Relaxed structures from a DFT study of Ga on Si's site at the C core of the basal 30° Shockley partial in SiC (P63mc)

They can include metastable forms and reference structures, such as a clean host or a free molecule. Learned potentials proposed many of the starting structures, and made any amorphous part.

The defect in the dipole's cell (C448GaSi447, charge -1), relaxed in r2SCAN:
896
Lattice="19.1785 -20.1684 -0.681 18.2296 20.1684 0.7312 0 0 12.3107" pbc="T T T"
Si 17.137 0.309 0.033
Si 20.817 -2.199 0.134
C 15.391 -0.331 0.092
Ga 11.884 0.277 0.105
C 17.269 -17.957 0.191
Si 20.835 -17.332 0.194
C 20.886 -15.442 0.249
C 20.898 -5.353 0.243
Si 19.105 -4.728 0.231
C 19.054 -2.834 0.16
C 24.433 -2.799 0.186
Si 15.484 -2.216 0.196
Si 26.209 -2.136 0.197
C 15.552 -15.434 0.286
Si 19.114 -14.809 0.26
C 19.141 -12.913 0.291
C 24.501 -12.925 0.314
Si 15.585 -12.287 0.325
Si 20.926 -12.289 0.292
C 15.593 -10.405 0.326
C 20.933 -10.398 0.303
Si 17.37 -9.771 0.303
Si 22.715 -9.762 0.324
C 17.363 -7.88 0.285
C 22.707 -7.86 0.318
Si 15.582 -7.259 0.3
Si 20.919 -7.243 0.285
C 15.562 -5.377 0.273
Si 13.78 -4.749 0.313
Si 24.474 -4.695 0.279
C 13.739 -2.862 0.28
Si 10.243 -2.306 0.329
C 13.806 -12.904 0.365
C 10.257 -10.392 0.428
C 26.288 -10.4 0.385
Si 12.037 -9.774 0.377
C 12.033 -7.895 0.358
Si 10.253 -7.284 0.418
Si 26.285 -7.21 0.392
C 10.248 -5.417 0.422
C 26.282 -5.298 0.359
Si 28.071 -9.767 0.451
C 28.067 -7.853 0.477
Si 8.477 -4.787 0.497
Si 29.895 -4.698 0.543
C 8.478 -2.92 0.538
C 31.673 -5.349 0.596
C 29.94 -2.8 0.604
Si 4.999 -2.222 0.649
Si 8.667 0.242 0.568
C 3.218 -2.845 0.665
Si 31.753 -2.191 0.689
C 5.069 -0.328 0.747
C 31.88 -0.296 0.836
Si 3.324 0.312 0.776
Si 35.421 0.321 0.837
Si 30.142 0.345 0.91
C 3.423 2.203 0.872
Si 7.055 2.786 0.934
C 8.843 2.117 0.983
C 30.202 2.243 1.025
Si 33.74 2.846 0.961
C 7.087 4.688 0.994
Si 5.304 5.338 0.964
Si 7.111 7.863 1.04
Si 28.48 2.972 1.142
Si 10.699 5.3 1.119
Si 32.017 5.375 1.07
C 10.689 7.218 1.123
C 28.49 4.827 1.163
Si 26.709 5.421 1.241
C 26.708 7.297 1.232
Si 12.473 7.854 1.206
Si 28.488 7.905 1.173
C 12.464 9.757 1.216
Si 24.926 10.399 1.228
C 24.927 12.278 1.224
Si 12.472 12.924 1.248
C 24.998 2.252 1.316
Si 12.509 2.793 1.337
C 12.502 4.702 1.266
C 23.182 4.753 1.322
Si 16.073 5.347 1.326
Si 21.402 5.372 1.343
C 16.052 7.246 1.283
C 21.383 7.264 1.309
Si 17.826 7.874 1.304
Si 23.153 7.896 1.284
C 17.817 9.765 1.292
C 23.148 9.775 1.266
Si 14.248 10.39 1.261
Si 19.595 10.398 1.292
C 14.253 12.293 1.282
C 19.602 12.292 1.299
Si 17.827 12.915 1.308
Si 23.158 12.909 1.27
C 17.852 14.805 1.339
C 23.173 14.79 1.301
Si 16.081 15.439 1.338
Si 21.41 15.431 1.337
Si 25.073 0.353 1.437
C 14.334 2.187 1.422
C 19.706 2.215 1.428
Si 17.914 2.834 1.427
Si 23.222 2.864 1.372
C 17.865 4.725 1.358
C 16.131 17.335 1.4
Si 17.922 17.964 1.416
C 23.344 -0.297 1.527
Si 19.805 0.319 1.535
C 18.001 19.859 1.494
C 18.061 -0.322 1.577
Si 14.447 0.287 1.62
C 19.93 -17.959 1.719
Si 18.167 -17.328 1.739
C 16.395 -2.848 1.735
C 21.732 -2.823 1.696
Si 18.148 -2.21 1.688
Si 23.501 -2.181 1.69
C 18.215 -15.439 1.793
Si 16.447 -14.805 1.824
Si 21.794 -14.816 1.797
C 21.819 -12.916 1.828
Si 18.252 -12.29 1.835
C 18.261 -10.402 1.84
Si 20.04 -9.767 1.839
C 14.695 -7.882 1.848
C 20.032 -7.872 1.825
Si 18.248 -7.252 1.817
C 18.227 -5.366 1.782
C 23.583 -5.334 1.82
Si 16.44 -4.738 1.794
Si 21.782 -4.717 1.776
C 27.208 -2.72 1.816
Si 12.837 -2.236 1.831
C 12.724 -0.393 1.81
C 16.471 -12.913 1.855
Si 12.924 -12.274 1.914
Si 23.607 -12.294 1.85
C 12.928 -10.399 1.907
C 23.61 -10.395 1.869
Si 14.703 -9.771 1.868
Si 25.394 -9.759 1.914
C 25.389 -7.846 1.92
Si 12.913 -7.263 1.884
Si 23.598 -7.23 1.861
C 12.895 -5.381 1.87
Si 11.113 -4.752 1.942
Si 27.192 -4.653 1.904
C 11.066 -2.834 1.949
Si 9.364 -9.774 1.976
C 9.361 -7.901 1.963
Si 7.589 -7.277 2.023
Si 28.966 -7.223 2.034
C 7.596 -5.406 2.048
C 28.976 -5.316 2.051
Si 5.839 -4.75 2.105
Si 7.668 -2.261 2.114
Si 29.052 -2.158 2.144
Si 32.581 -4.721 2.159
C 5.874 -2.857 2.163
C 32.632 -2.824 2.227
Si 2.348 -2.209 2.215
C 7.826 -0.369 2.188
Si 34.431 -2.2 2.266
C 2.417 -0.314 2.292
Si 0.667 0.319 2.315
Si 6.03 0.285 2.273
Si 27.636 0.551 2.347
C 34.52 -0.305 2.365
Si 32.762 0.33 2.402
C 6.124 2.175 2.442
Si 4.346 2.818 2.428
C 29.275 -0.292 2.455
C 32.845 2.22 2.495
C 4.393 4.713 2.487
Si 9.784 2.719 2.611
Si 31.092 2.862 2.566
C 9.791 4.645 2.622
C 31.125 4.75 2.615
Si 8.003 5.307 2.556
C 8.008 7.223 2.583
C 27.62 2.369 2.705
Si 29.37 5.419 2.694
C 29.377 7.295 2.704
Si 9.793 7.85 2.652
C 9.787 9.758 2.679
Si 11.569 10.393 2.745
Si 25.851 2.918 2.825
C 25.827 4.791 2.798
Si 13.395 5.334 2.799
Si 24.053 5.397 2.845
C 13.377 7.238 2.762
C 18.72 7.255 2.85
C 24.043 7.281 2.821
Si 15.154 7.866 2.811
Si 20.492 7.883 2.846
Si 25.817 7.903 2.777
C 15.144 9.761 2.807
C 20.485 9.77 2.83
C 25.815 9.776 2.759
Si 16.925 10.394 2.829
Si 22.261 10.402 2.81
C 11.569 12.303 2.772
C 16.931 12.292 2.842
C 22.266 12.29 2.811
Si 15.152 12.916 2.83
Si 20.495 12.915 2.839
C 11.607 2.131 2.894
C 22.357 2.23 2.93
Si 15.232 2.819 2.946
C 15.191 4.714 2.868
C 20.527 4.736 2.893
Si 18.743 5.359 2.889
C 15.178 14.809 2.862
C 20.515 14.801 2.87
Si 18.749 15.436 2.888
C 18.793 17.33 2.945
C 26.056 -0.246 2.991
Si 22.446 0.335 3.047
C 17.038 2.205 2.976
Si 20.575 2.846 2.952
C 15.424 -0.337 3.147
C 20.702 -0.312 3.094
Si 17.156 0.308 3.096
C 19.053 -2.835 3.241
Si 20.815 -2.199 3.214
C 17.269 -17.956 3.268
Si 20.837 -17.334 3.27
C 20.887 -15.442 3.326
Si 19.114 -14.809 3.337
C 15.567 -5.382 3.349
C 20.898 -5.354 3.322
Si 19.104 -4.729 3.309
C 13.752 -2.887 3.35
C 24.45 -2.787 3.262
Si 15.493 -2.224 3.265
Si 26.237 -2.117 3.281
Si 11.815 0.243 3.315
C 15.553 -15.434 3.362
C 13.807 -12.904 3.442
C 19.141 -12.914 3.369
C 24.5 -12.923 3.391
Si 15.585 -12.288 3.401
Si 20.926 -12.29 3.369
C 15.593 -10.405 3.4
C 20.933 -10.398 3.38
Si 17.37 -9.772 3.38
Si 22.715 -9.763 3.401
C 12.033 -7.895 3.435
C 17.364 -7.882 3.362
C 22.707 -7.862 3.396
Si 15.584 -7.262 3.377
Si 20.919 -7.244 3.363
C 26.284 -5.298 3.435
Si 13.785 -4.764 3.391
Si 24.48 -4.689 3.356
C 10.256 -10.391 3.506
C 26.288 -10.402 3.462
Si 12.037 -9.774 3.452
Si 28.071 -9.767 3.528
Si 10.253 -7.285 3.486
Si 26.286 -7.21 3.469
C 10.248 -5.418 3.493
C 28.067 -7.853 3.554
Si 8.477 -4.79 3.585
Si 29.894 -4.699 3.626
C 8.474 -2.919 3.646
Si 10.234 -2.316 3.596
C 31.672 -5.349 3.675
C 3.218 -2.845 3.737
C 29.936 -2.802 3.694
Si 5 -2.221 3.718
Si 31.748 -2.186 3.774
C 5.081 -0.327 3.789
Si 3.33 0.311 3.832
Si 8.6 0.259 3.835
C 31.86 -0.292 3.933
Si 35.423 0.322 3.915
C 3.426 2.202 3.946
Si 30.102 0.353 4.005
Si 7.039 2.8 4.019
Si 33.74 2.847 4.038
Si 5.302 5.342 4.042
C 8.812 2.137 4.082
C 30.205 2.241 4.109
C 7.082 4.695 4.073
Si 32.018 5.375 4.147
Si 7.112 7.86 4.117
C 10.224 -0.509 4.167
Si 28.474 2.928 4.229
C 28.486 4.803 4.245
Si 10.7 5.294 4.193
C 10.691 7.213 4.199
C 12.503 4.689 4.329
Si 26.711 5.415 4.319
C 26.709 7.294 4.31
Si 12.473 7.853 4.283
Si 28.487 7.907 4.251
C 12.464 9.756 4.294
C 23.149 9.775 4.343
Si 14.248 10.39 4.339
Si 24.926 10.399 4.305
C 24.928 12.279 4.301
Si 12.472 12.924 4.326
Si 23.158 12.909 4.346
C 24.998 2.262 4.39
Si 12.534 2.791 4.419
Si 23.223 2.866 4.447
C 17.864 4.725 4.437
C 23.182 4.754 4.399
Si 16.074 5.345 4.405
Si 21.403 5.372 4.42
C 16.052 7.245 4.362
C 21.383 7.264 4.387
Si 17.826 7.874 4.382
Si 23.153 7.896 4.362
C 17.817 9.765 4.37
Si 19.595 10.398 4.37
C 14.253 12.292 4.359
C 19.602 12.292 4.377
Si 17.827 12.915 4.386
C 17.852 14.805 4.417
C 23.173 14.791 4.374
Si 16.081 15.438 4.416
Si 21.41 15.431 4.412
Si 25.113 0.37 4.498
C 14.357 2.188 4.495
C 19.705 2.215 4.507
Si 17.913 2.833 4.505
C 16.132 17.334 4.477
Si 17.922 17.964 4.494
C 23.365 -0.288 4.587
Si 19.801 0.319 4.617
C 18.001 19.859 4.573
C 18.051 -0.321 4.661
Si 14.541 0.292 4.669
C 19.933 -17.96 4.796
Si 18.168 -17.33 4.816
C 16.389 -2.846 4.816
C 21.736 -2.82 4.771
Si 18.146 -2.209 4.767
Si 23.506 -2.174 4.762
C 12.854 -0.371 4.781
C 18.215 -15.44 4.871
Si 16.447 -14.805 4.902
Si 21.791 -14.812 4.875
C 16.471 -12.912 4.933
C 21.817 -12.914 4.906
Si 18.252 -12.29 4.912
Si 23.607 -12.294 4.929
C 18.26 -10.403 4.918
C 23.611 -10.396 4.947
Si 14.708 -9.777 4.945
Si 20.039 -9.768 4.916
C 14.706 -7.896 4.926
C 20.031 -7.873 4.903
Si 18.247 -7.253 4.895
Si 23.599 -7.23 4.937
C 12.928 -5.426 4.949
C 18.225 -5.366 4.86
C 23.584 -5.334 4.894
Si 16.437 -4.739 4.873
Si 21.785 -4.716 4.853
C 27.198 -2.73 4.898
Si 12.879 -2.264 4.89
Si 12.924 -12.274 4.991
C 12.929 -10.398 4.985
Si 25.395 -9.759 4.991
C 9.364 -7.893 5.041
C 25.389 -7.846 4.997
Si 12.929 -7.288 4.963
Si 11.155 -4.838 5.019
Si 27.189 -4.657 4.982
C 11.169 -3.011 5.022
Si 9.365 -9.77 5.054
Si 7.588 -7.277 5.102
Si 28.965 -7.224 5.112
C 7.589 -5.407 5.126
C 28.974 -5.32 5.13
Si 5.829 -4.756 5.183
Si 32.583 -4.723 5.236
C 5.842 -2.87 5.242
Si 7.605 -2.251 5.198
Si 29.022 -2.147 5.223
C 32.636 -2.827 5.303
Si 2.354 -2.209 5.292
Si 34.433 -2.2 5.342
C 7.615 -0.359 5.291
C 2.436 -0.313 5.368
C 34.526 -0.305 5.44
Si 0.675 0.317 5.392
Si 5.93 0.301 5.365
C 29.162 -0.261 5.516
Si 32.774 0.332 5.47
C 6.1 2.188 5.522
Si 4.335 2.83 5.508
C 32.848 2.221 5.573
Si 31.096 2.864 5.64
C 4.388 4.721 5.564
Si 8.004 5.308 5.634
Si 9.801 2.736 5.684
C 9.796 4.653 5.7
C 31.127 4.752 5.691
C 8.008 7.223 5.662
Si 9.794 7.848 5.729
C 27.591 2.373 5.779
Si 29.371 5.421 5.764
C 13.374 7.23 5.838
C 29.377 7.296 5.778
C 9.787 9.757 5.756
C 25.816 9.778 5.836
Si 11.569 10.394 5.823
C 11.569 12.303 5.85
C 10.244 -0.517 5.903
Si 25.837 2.929 5.9
C 15.189 4.712 5.947
C 25.821 4.798 5.878
Si 13.391 5.323 5.879
Si 24.05 5.4 5.923
C 18.721 7.255 5.927
C 24.041 7.284 5.899
Si 15.153 7.864 5.888
Si 20.493 7.883 5.924
Si 25.817 7.904 5.854
C 15.143 9.759 5.884
C 20.485 9.77 5.907
Si 16.924 10.393 5.906
Si 22.262 10.402 5.887
C 16.931 12.291 5.92
C 22.267 12.291 5.889
Si 15.152 12.915 5.908
Si 20.495 12.915 5.917
C 15.178 14.808 5.939
C 20.517 14.802 5.947
C 25.949 -0.284 6.047
C 11.637 2.153 5.955
C 22.361 2.23 6.008
Si 15.232 2.819 6.031
Si 20.577 2.846 6.03
C 20.528 4.736 5.971
Si 18.744 5.359 5.967
Si 18.75 15.437 5.965
C 18.797 17.331 6.023
Si 22.46 0.335 6.115
Si 27.59 0.555 6.142
C 17.036 2.205 6.058
C 15.403 -0.333 6.248
C 20.714 -0.312 6.167
Si 11.871 0.26 6.214
Si 17.148 0.309 6.189
C 17.269 -17.957 6.346
Si 20.835 -17.333 6.35
C 19.057 -2.835 6.316
C 24.433 -2.799 6.341
Si 20.819 -2.199 6.29
C 15.552 -15.434 6.441
C 20.887 -15.442 6.404
Si 19.114 -14.809 6.415
C 19.141 -12.914 6.446
Si 20.926 -12.29 6.447
C 17.363 -7.881 6.441
Si 20.92 -7.244 6.44
C 15.564 -5.379 6.429
C 20.899 -5.354 6.399
Si 19.106 -4.729 6.386
Si 24.474 -4.695 6.434
C 13.746 -2.869 6.438
Si 15.493 -2.221 6.353
Si 26.209 -2.136 6.353
C 13.806 -12.904 6.52
C 24.502 -12.926 6.469
Si 15.585 -12.288 6.481
C 15.593 -10.405 6.481
C 20.933 -10.398 6.458
C 26.288 -10.402 6.539
Si 12.036 -9.775 6.532
Si 17.37 -9.772 6.458
Si 22.715 -9.762 6.479
C 12.032 -7.897 6.513
C 22.708 -7.861 6.473
Si 15.583 -7.261 6.456
Si 26.285 -7.21 6.547
C 26.282 -5.298 6.514
Si 13.782 -4.758 6.471
Si 10.253 -2.319 6.495
C 10.256 -10.393 6.583
Si 28.071 -9.767 6.605
C 28.067 -7.853 6.632
Si 10.253 -7.285 6.574
C 10.249 -5.416 6.578
Si 8.48 -4.785 6.652
Si 29.895 -4.698 6.699
C 8.486 -2.908 6.691
Si 8.666 0.246 6.745
C 31.673 -5.349 6.752
C 3.218 -2.845 6.82
C 29.94 -2.8 6.759
Si 4.998 -2.222 6.804
Si 31.753 -2.191 6.845
C 5.07 -0.328 6.9
Si 3.324 0.312 6.93
C 31.88 -0.296 6.992
Si 35.42 0.322 6.992
C 3.423 2.203 7.027
Si 30.142 0.345 7.065
C 8.846 2.114 7.142
Si 7.052 2.785 7.092
Si 33.739 2.846 7.116
C 7.089 4.686 7.15
Si 5.305 5.337 7.119
C 30.202 2.243 7.181
Si 32.017 5.375 7.225
Si 7.113 7.86 7.195
Si 28.48 2.972 7.297
C 28.49 4.827 7.319
Si 10.698 5.295 7.276
C 10.69 7.214 7.278
Si 28.487 7.905 7.328
C 12.498 4.685 7.412
Si 26.709 5.42 7.396
C 16.052 7.246 7.438
C 26.708 7.297 7.387
Si 12.472 7.854 7.36
Si 23.153 7.896 7.44
C 12.464 9.757 7.37
C 17.817 9.765 7.448
C 23.149 9.775 7.421
Si 14.248 10.39 7.417
Si 19.596 10.398 7.448
Si 24.926 10.399 7.383
C 14.253 12.292 7.437
C 24.927 12.279 7.379
Si 12.472 12.924 7.403
Si 23.158 12.909 7.425
C 24.999 2.253 7.471
Si 12.521 2.782 7.512
Si 23.222 2.865 7.528
C 17.866 4.726 7.513
C 23.182 4.753 7.478
Si 16.075 5.347 7.483
Si 21.403 5.372 7.498
C 21.383 7.264 7.465
Si 17.827 7.874 7.459
C 19.602 12.292 7.455
Si 17.827 12.915 7.463
C 17.852 14.805 7.494
C 23.172 14.791 7.456
Si 16.081 15.439 7.494
Si 21.41 15.431 7.492
Si 25.074 0.353 7.593
C 14.341 2.188 7.577
C 19.707 2.215 7.584
Si 17.915 2.835 7.583
C 16.131 17.335 7.555
Si 17.922 17.964 7.571
C 18 19.859 7.649
C 18.069 -0.322 7.73
C 23.345 -0.297 7.683
Si 19.81 0.32 7.69
Si 18.152 -2.21 7.843
Si 23.502 -2.181 7.846
C 12.661 -0.352 7.847
Si 14.451 0.293 7.759
C 19.929 -17.959 7.874
Si 18.167 -17.328 7.894
C 18.215 -15.439 7.948
C 18.228 -5.366 7.937
Si 21.783 -4.717 7.932
C 16.4 -2.85 7.89
C 21.732 -2.822 7.852
Si 16.447 -14.805 7.979
Si 21.793 -14.815 7.952
C 16.471 -12.913 8.01
C 21.819 -12.915 7.984
Si 18.252 -12.29 7.99
Si 23.607 -12.293 8.005
C 18.261 -10.402 7.996
C 23.61 -10.395 8.024
Si 14.703 -9.771 8.023
Si 20.04 -9.768 7.994
C 14.695 -7.884 8.004
C 20.032 -7.872 7.98
Si 12.913 -7.267 8.04
Si 18.249 -7.253 7.973
Si 23.598 -7.23 8.017
C 12.894 -5.387 8.024
C 23.583 -5.334 7.975
Si 16.442 -4.74 7.95
C 27.208 -2.72 7.972
Si 12.83 -2.233 7.969
Si 12.924 -12.275 8.07
C 12.928 -10.399 8.063
Si 9.364 -9.774 8.131
Si 25.394 -9.759 8.068
C 9.361 -7.901 8.118
C 25.389 -7.846 8.075
Si 11.115 -4.758 8.101
Si 27.192 -4.653 8.059
C 11.068 -2.837 8.107
Si 7.589 -7.276 8.178
Si 28.966 -7.223 8.189
C 7.596 -5.403 8.201
C 28.976 -5.316 8.206
Si 5.838 -4.75 8.261
Si 32.581 -4.721 8.315
C 5.873 -2.857 8.318
Si 7.665 -2.259 8.273
Si 29.052 -2.158 8.299
C 7.818 -0.367 8.345
C 32.632 -2.824 8.383
Si 2.347 -2.209 8.37
Si 34.431 -2.2 8.421
C 2.415 -0.314 8.445
Si 6.024 0.286 8.43
C 34.52 -0.305 8.52
Si 0.665 0.319 8.469
Si 27.636 0.551 8.503
C 29.275 -0.292 8.61
Si 32.762 0.33 8.557
C 6.122 2.175 8.597
Si 4.344 2.819 8.583
C 4.393 4.714 8.642
C 32.845 2.22 8.651
Si 31.092 2.862 8.721
Si 8.002 5.309 8.714
C 8.007 7.224 8.739
Si 9.784 2.723 8.777
C 9.79 4.648 8.779
C 31.125 4.75 8.77
Si 29.37 5.419 8.85
Si 9.793 7.851 8.807
C 9.787 9.759 8.834
C 27.62 2.369 8.861
C 13.376 7.238 8.912
C 29.376 7.295 8.859
Si 25.817 7.903 8.933
C 25.815 9.776 8.914
Si 11.569 10.394 8.9
C 11.569 12.303 8.927
Si 25.851 2.918 8.98
C 15.19 4.714 9.021
C 20.527 4.736 9.049
C 25.827 4.791 8.954
Si 13.394 5.335 8.951
Si 18.743 5.359 9.046
Si 24.053 5.397 9.001
C 18.72 7.255 9.005
C 24.043 7.281 8.976
Si 15.154 7.866 8.965
Si 20.492 7.883 9.002
C 15.144 9.761 8.962
C 20.485 9.77 8.985
Si 16.925 10.394 8.984
Si 22.261 10.402 8.965
C 16.931 12.292 8.997
C 22.266 12.29 8.966
Si 15.152 12.916 8.986
Si 20.495 12.915 8.994
C 15.178 14.809 9.017
C 20.515 14.801 9.025
Si 18.749 15.436 9.043
C 26.056 -0.246 9.146
C 11.607 2.135 9.05
C 17.038 2.206 9.131
C 22.357 2.23 9.086
Si 15.232 2.82 9.109
Si 20.575 2.846 9.109
C 18.793 17.33 9.1
Si 17.153 0.309 9.242
Si 22.446 0.335 9.203
C 15.421 -0.335 9.282
C 20.702 -0.311 9.25
C 17.269 -17.956 9.424
Si 20.836 -17.333 9.425
C 19.053 -2.835 9.397
C 24.45 -2.786 9.418
Si 15.49 -2.222 9.414
Si 20.815 -2.199 9.37
Si 26.237 -2.117 9.436
C 15.553 -15.434 9.518
C 20.887 -15.441 9.481
Si 19.114 -14.809 9.492
C 19.141 -12.913 9.524
C 24.498 -12.922 9.546
Si 20.926 -12.289 9.524
C 20.933 -10.398 9.536
Si 17.37 -9.772 9.535
C 17.364 -7.881 9.517
Si 15.584 -7.262 9.533
Si 20.919 -7.244 9.518
C 15.567 -5.381 9.503
C 20.898 -5.354 9.478
Si 13.785 -4.76 9.539
Si 19.105 -4.728 9.465
Si 24.48 -4.689 9.511
C 13.75 -2.883 9.485
Si 11.799 0.243 9.465
C 13.807 -12.904 9.598
Si 15.585 -12.288 9.557
C 15.593 -10.405 9.556
C 26.288 -10.4 9.616
Si 12.037 -9.774 9.608
Si 22.715 -9.763 9.557
C 12.033 -7.895 9.591
C 22.707 -7.862 9.551
Si 10.253 -7.286 9.642
Si 26.286 -7.21 9.624
C 10.247 -5.419 9.648
C 26.284 -5.298 9.59
C 10.256 -10.391 9.661
Si 28.071 -9.766 9.683
C 28.067 -7.853 9.709
Si 8.476 -4.79 9.741
C 31.672 -5.349 9.83
Si 29.894 -4.699 9.781
C 8.47 -2.921 9.801
C 29.936 -2.802 9.849
Si 10.227 -2.314 9.756
C 3.217 -2.845 9.891
Si 4.999 -2.221 9.874
Si 31.748 -2.186 9.929
C 5.071 -0.326 9.941
Si 3.324 0.312 9.986
Si 8.591 0.26 9.993
C 31.86 -0.292 10.088
Si 35.423 0.322 10.07
C 3.424 2.203 10.101
Si 30.102 0.353 10.161
C 8.808 2.142 10.239
Si 7.038 2.802 10.176
Si 33.74 2.847 10.194
C 7.079 4.699 10.229
Si 5.3 5.343 10.197
C 10.203 -0.516 10.315
C 30.205 2.241 10.265
Si 32.019 5.375 10.302
Si 7.111 7.863 10.272
Si 28.474 2.929 10.384
C 28.486 4.803 10.4
Si 10.699 5.303 10.351
C 10.69 7.22 10.353
Si 12.473 7.854 10.437
Si 28.487 7.907 10.406
C 12.465 9.757 10.448
C 24.998 2.262 10.545
C 12.505 4.708 10.474
Si 26.712 5.415 10.474
C 16.051 7.245 10.516
C 21.383 7.264 10.542
C 26.709 7.294 10.465
Si 17.826 7.874 10.537
Si 23.152 7.896 10.517
C 17.817 9.765 10.525
C 23.149 9.776 10.499
Si 14.248 10.39 10.494
Si 19.595 10.398 10.525
Si 24.926 10.4 10.46
C 14.253 12.293 10.515
C 19.602 12.292 10.533
C 24.928 12.28 10.455
Si 12.472 12.924 10.481
Si 17.827 12.915 10.541
Si 23.158 12.909 10.501
C 23.172 14.791 10.529
C 14.351 2.191 10.649
Si 12.524 2.811 10.585
Si 23.223 2.865 10.602
C 17.863 4.724 10.592
C 23.182 4.753 10.555
Si 16.072 5.345 10.561
Si 21.403 5.372 10.575
C 17.852 14.805 10.572
Si 16.081 15.438 10.571
Si 21.41 15.431 10.567
C 16.132 17.334 10.632
Si 17.922 17.964 10.649
C 23.365 -0.289 10.743
Si 25.113 0.37 10.654
C 19.704 2.215 10.663
Si 17.911 2.832 10.662
C 18.002 19.859 10.728
C 12.878 -0.401 10.833
C 18.043 -0.32 10.813
Si 14.526 0.287 10.809
Si 19.795 0.319 10.771
C 21.736 -2.82 10.927
Si 18.141 -2.209 10.922
Si 23.506 -2.173 10.918
C 19.932 -17.96 10.952
Si 18.168 -17.329 10.971
C 18.215 -15.44 11.026
Si 21.79 -14.811 11.031
C 18.224 -5.365 11.015
C 23.584 -5.334 11.05
Si 16.435 -4.736 11.028
Si 21.785 -4.716 11.008
C 16.384 -2.844 10.969
Si 12.875 -2.247 11.03
Si 16.447 -14.805 11.057
C 16.471 -12.912 11.088
C 21.817 -12.913 11.062
Si 12.924 -12.274 11.147
Si 18.252 -12.289 11.068
Si 23.607 -12.293 11.084
C 12.929 -10.398 11.14
C 18.26 -10.402 11.074
C 23.61 -10.395 11.103
Si 14.708 -9.776 11.101
Si 20.039 -9.768 11.072
Si 25.395 -9.759 11.147
C 14.706 -7.896 11.081
C 20.031 -7.872 11.058
Si 12.93 -7.284 11.118
Si 18.246 -7.252 11.051
Si 23.599 -7.229 11.093
C 12.929 -5.422 11.101
Si 27.189 -4.657 11.138
C 27.199 -2.73 11.053
Si 9.365 -9.77 11.209
C 9.364 -7.893 11.197
C 25.389 -7.845 11.153
Si 11.155 -4.833 11.174
C 11.169 -3.011 11.173
Si 7.588 -7.278 11.257
Si 28.965 -7.224 11.267
C 7.588 -5.41 11.281
C 28.974 -5.32 11.285
Si 5.829 -4.755 11.338
Si 32.583 -4.723 11.392
C 5.84 -2.871 11.397
Si 2.354 -2.209 11.448
Si 7.603 -2.248 11.356
Si 29.022 -2.147 11.378
C 7.59 -0.356 11.437
C 32.637 -2.827 11.458
Si 34.434 -2.2 11.498
C 2.435 -0.313 11.524
Si 0.674 0.318 11.548
Si 5.917 0.305 11.517
C 34.527 -0.305 11.595
Si 32.774 0.332 11.626
C 29.162 -0.261 11.671
C 6.095 2.191 11.677
C 32.849 2.221 11.728
Si 4.333 2.833 11.663
C 4.386 4.723 11.72
Si 9.806 2.759 11.843
Si 31.097 2.864 11.796
C 31.127 4.752 11.847
Si 8 5.319 11.79
C 8.004 7.231 11.817
C 27.591 2.373 11.934
C 9.783 4.676 11.854
Si 29.372 5.421 11.919
C 29.377 7.296 11.933
Si 9.792 7.851 11.885
C 9.787 9.759 11.912
C 10.178 -0.547 12.03
C 25.821 4.798 12.033
Si 13.389 5.328 12.035
C 13.374 7.235 11.994
Si 15.152 7.865 12.043
Si 25.817 7.904 12.01
C 15.143 9.76 12.039
C 25.815 9.778 11.992
Si 11.569 10.394 11.978
Si 22.262 10.402 12.043
C 11.569 12.303 12.005
C 22.268 12.291 12.044
C 11.614 2.267 12.098
Si 25.837 2.929 12.055
C 15.187 4.712 12.103
C 20.528 4.735 12.126
Si 18.743 5.359 12.122
Si 24.05 5.4 12.078
C 18.721 7.255 12.083
C 24.041 7.284 12.054
Si 20.492 7.883 12.079
C 20.485 9.77 12.063
Si 16.924 10.394 12.062
C 16.931 12.291 12.075
Si 15.153 12.915 12.063
Si 20.495 12.915 12.072
C 15.179 14.808 12.095
C 20.517 14.802 12.103
Si 18.75 15.437 12.121
C 25.949 -0.284 12.202
C 17.034 2.205 12.213
C 22.36 2.23 12.163
Si 15.225 2.815 12.186
Si 20.577 2.846 12.185
C 18.797 17.331 12.178
C 20.71 -0.312 12.322
Si 22.457 0.335 12.27
Si 27.59 0.555 12.297
